Relaxed structures: F-43m BeSe(110) on P4/nmm SnO(001)

3 cells of BeSe(110) on 4 of SnO(001), with [1-10] along [100]; the film is strained by +4.2% and −1.8% in the plane and +0.2% along its normal. The learned potential PET-MAD placed the film on the substrate, for up to three pairs of terminations. DFT then relaxed up to 6 Å on each side of the interface, with the rest of the substrate held and the rest of the film rigid, and the same atoms of each slab alone.

The interface (30 Be, 40 O, 30 Se and 40 Sn atoms), relaxed in r2SCAN+rVV10:
140
Lattice="3.7972 0 0 0 15.1889 0 0 0 53.76" pbc="T T F"
Sn 3.792 1.901 6.573
Sn 3.792 5.698 6.573
Sn 3.792 9.496 6.573
Sn 3.792 13.293 6.573
O 3.792 0.004 7.735
O 1.893 1.902 7.735
O 3.792 3.801 7.735
O 1.893 5.699 7.735
O 3.792 7.598 7.735
O 1.893 9.496 7.735
O 3.792 11.395 7.735
O 1.893 13.294 7.735
Sn 1.894 0.003 8.887
Sn 1.894 3.801 8.887
Sn 1.894 7.598 8.887
Sn 1.894 11.395 8.887
Sn 0 1.899 11.479
Sn 0 5.696 11.479
Sn 0 9.493 11.479
Sn 0 13.29 11.479
O 0 0 12.63
O 1.899 1.899 12.63
O 0 3.797 12.63
O 1.899 5.696 12.63
O 0 7.594 12.63
O 1.899 9.493 12.63
O 0 11.392 12.63
O 1.899 13.29 12.63
Sn 1.899 0 13.782
Sn 1.899 3.797 13.782
Sn 1.899 7.594 13.782
Sn 1.899 11.392 13.782
Sn 0 1.899 16.25
Sn 0 5.696 16.25
Sn 0 9.493 16.25
Sn 0 13.29 16.25
O 0 0 17.401
O 1.899 1.899 17.401
O 0 3.797 17.401
O 1.899 5.696 17.401
O 0 7.594 17.401
O 1.899 9.493 17.401
O 0 11.392 17.401
O 1.899 13.29 17.401
Sn 1.899 0 18.553
Sn 1.899 3.797 18.553
Sn 1.899 7.594 18.553
Sn 1.899 11.392 18.553
Sn 0 1.899 21.02
Sn 0 5.696 21.02
Sn 0 9.493 21.02
Sn 0 13.29 21.02
O 0 0 22.172
O 1.899 1.899 22.172
O 0 3.797 22.172
O 1.899 5.696 22.172
O 0 7.594 22.172
O 1.899 9.493 22.172
O 0 11.392 22.172
O 1.899 13.29 22.172
Sn 1.899 0 23.324
Sn 1.899 3.797 23.324
Sn 1.899 7.594 23.324
Sn 1.899 11.392 23.324
Sn 0.004 1.871 25.603
Sn 0.003 13.238 25.987
Sn 0.004 5.713 26.05
Sn 0.004 9.525 26.303
O 1.903 1.945 26.631
O 0.003 0.054 26.824
O 0.004 3.733 26.975
O 1.902 13.315 27.136
O 1.903 5.624 27.242
O 0.004 7.537 27.368
O 0.003 11.434 27.383
O 1.903 9.505 27.487
Sn 1.903 3.556 28.05
Sn 1.902 0.151 28.065
Sn 1.903 7.461 28.459
Sn 1.902 11.533 28.502
Se 0.005 4.614 30.645
Se 0.005 9.46 30.638
Se 0.005 14.2 30.58
Be 1.904 3.445 30.723
Be 1.904 13.072 30.842
Be 1.904 8.294 30.876
Be 0.006 0.483 32.31
Se 1.904 1.785 32.266
Be 0.005 5.666 32.545
Se 1.904 6.891 32.545
Be 0.005 10.6 32.529
Se 1.904 11.806 32.576
Be 1.904 3.016 34.228
Se 0.006 14.469 34.245
Se 0.005 4.279 34.285
Be 1.904 8.145 34.35
Se 0.005 9.348 34.346
Be 1.904 13.207 34.308
Be 0.005 0.521 36.113
Se 1.904 1.77 36.113
Be 0.005 5.584 36.113
Se 1.904 6.833 36.113
Be 0.005 10.647 36.113
Se 1.904 11.896 36.113
Be 1.903 3.053 37.94
Se 0.006 4.302 37.939
Be 1.903 8.116 37.94
Se 0.006 9.365 37.939
Be 1.903 13.179 37.94
Se 0.006 14.428 37.939
Be 0.005 0.521 39.766
Se 1.904 1.77 39.765
Be 0.005 5.584 39.766
Se 1.904 6.833 39.765
Be 0.005 10.647 39.766
Se 1.904 11.896 39.765
Be 1.903 3.053 41.592
Se 0.006 4.302 41.591
Be 1.903 8.116 41.592
Se 0.006 9.365 41.591
Be 1.903 13.179 41.592
Se 0.006 14.428 41.591
Be 0.006 0.529 43.394
Se 1.905 1.779 43.414
Be 0.006 5.592 43.394
Se 1.905 6.842 43.414
Be 0.006 10.655 43.394
Se 1.905 11.905 43.414
Se 0.008 4.301 45.227
Se 0.008 9.364 45.227
Se 0.008 14.427 45.227
Be 1.906 3.046 45.285
Be 1.906 8.109 45.285
Be 1.906 13.172 45.285
Be 0.005 0.897 46.629
Be 0.005 5.96 46.629
Be 0.005 11.023 46.629
Se 1.905 1.852 47.158
Se 1.905 6.915 47.158
Se 1.905 11.978 47.158

The strained slab of F-43m BeSe(110) alone (30 Be and 30 Se atoms), relaxed in r2SCAN+rVV10:
60
Lattice="3.7972 0 0 0 15.1889 0 0 0 30.24" pbc="T T F"
Se 0.004 4.357 6.807
Se 0.004 9.42 6.808
Se 0.004 14.483 6.807
Be 1.903 3.393 7.332
Be 1.903 8.456 7.332
Be 1.903 13.519 7.331
Be 0.004 0.5 8.677
Se 1.903 1.751 8.742
Be 0.004 5.562 8.677
Se 1.903 6.814 8.742
Be 0.004 10.626 8.678
Se 1.903 11.877 8.742
Be 1.903 3.043 10.577
Se 0.004 4.297 10.552
Be 1.903 8.106 10.577
Se 0.004 9.36 10.552
Be 1.903 13.17 10.577
Se 0.004 14.423 10.552
Be 0.003 0.504 12.381
Se 1.903 1.753 12.381
Be 0.003 5.567 12.381
Se 1.903 6.816 12.381
Be 0.003 10.63 12.381
Se 1.903 11.879 12.381
Be 1.901 3.036 14.208
Se 0.004 4.285 14.207
Be 1.901 8.099 14.208
Se 0.004 9.348 14.207
Be 1.901 13.162 14.208
Se 0.004 14.411 14.207
Be 0.003 0.504 16.034
Se 1.903 1.753 16.033
Be 0.003 5.567 16.034
Se 1.903 6.816 16.033
Be 0.003 10.63 16.034
Se 1.903 11.879 16.033
Be 1.901 3.036 17.86
Se 0.004 4.285 17.859
Be 1.901 8.099 17.86
Se 0.004 9.348 17.859
Be 1.901 13.162 17.86
Se 0.004 14.411 17.859
Be 0.005 0.512 19.661
Se 1.904 1.762 19.682
Be 0.005 5.575 19.661
Se 1.904 6.825 19.682
Be 0.005 10.638 19.661
Se 1.904 11.888 19.682
Se 0.006 4.284 21.496
Se 0.006 9.347 21.496
Se 0.006 14.41 21.496
Be 1.905 3.029 21.553
Be 1.905 8.092 21.553
Be 1.905 13.155 21.553
Be 0.003 0.88 22.897
Be 0.003 5.943 22.897
Be 0.003 11.006 22.897
Se 1.904 1.835 23.426
Se 1.904 6.898 23.426
Se 1.904 11.961 23.426
